Relaxed point defects in RbRu2O6 (Fd-3m)

Each is one defect in a periodic cell, named by the atoms that it adds and removes. Nearby atoms may have rearranged, and its site needn't be the most stable one. Unless it was free, the lattice is the bulk crystal's, which may come from another functional.

One O vacancy (O47Rb8Ru16), relaxed in r2SCAN:
71
Lattice="0 -10.067 0 0 0 10.067 -10.0894 0 0" pbc="T T T"
Ru -5.214 -4.97 0.086
Ru -2.481 -2.611 0.053
O -6.587 -6.13 0.62
O -1.142 -1.433 0.669
O -9.085 -6.88 1.077
O -0.772 -8.97 1.243
O -6.917 -8.668 1.239
Rb -8.816 -3.761 1.246
O -5.795 -3.641 1.244
Rb -3.841 -8.896 1.261
O -3.682 -1.898 1.32
O -8.772 -0.595 1.264
O -4.168 -5.899 1.561
O -1.746 -3.95 1.568
O -1.683 -6.559 1.723
O -6.248 -1.112 1.907
Ru -0.202 -7.618 2.335
Ru -2.776 -5.177 2.43
Ru -7.56 -9.895 2.498
Ru -5.01 -2.371 2.578
O -8.845 -8.601 3.15
O -3.875 -3.781 3.172
O -9.915 -5.792 3.446
O -6.306 -9.267 3.775
O -1.261 -8.202 3.775
Rb -6.306 -6.2 3.775
O -6.306 -3.092 3.775
O -8.3 -1.135 3.757
O -4.312 -1.135 3.793
Rb -1.261 -1.138 3.775
O -2.696 -5.792 4.105
O -3.767 -8.601 4.4
O -8.737 -3.781 4.378
Ru -7.602 -2.371 4.972
Ru -5.052 -9.895 5.052
Ru -9.835 -5.177 5.12
Ru -2.32 -7.618 5.215
O -6.364 -1.112 5.643
O -0.839 -6.559 5.828
O -8.444 -5.899 5.99
O -0.776 -3.95 5.982
O -8.93 -1.898 6.23
O -1.75 -8.97 6.308
Rb -8.771 -8.896 6.29
O -5.694 -8.668 6.312
Rb -3.796 -3.761 6.304
O -6.817 -3.641 6.306
O -3.84 -0.595 6.286
O -3.527 -6.88 6.473
O -6.025 -6.13 6.93
O -1.381 -1.433 6.881
Ru -7.398 -4.97 7.464
Ru -0.041 -2.611 7.498
Ru -2.583 -0.151 7.614
Ru -4.93 -7.507 7.666
O -8.925 -3.976 7.955
O -3.761 -8.869 8.259
O -8.23 -6.339 8.588
O -1.261 -9.624 8.809
O -6.306 -8.186 8.809
Rb -1.261 -6.407 8.809
O -6.306 -4.223 8.809
O -1.261 -3.307 8.809
O -9.323 -1.429 8.77
O -3.288 -1.429 8.847
Rb -6.306 -1.163 8.809
O -4.382 -6.339 9.029
O -8.85 -8.869 9.359
O -3.687 -3.976 9.663
Ru -7.682 -7.507 9.951
Ru -10.029 -0.151 10.003
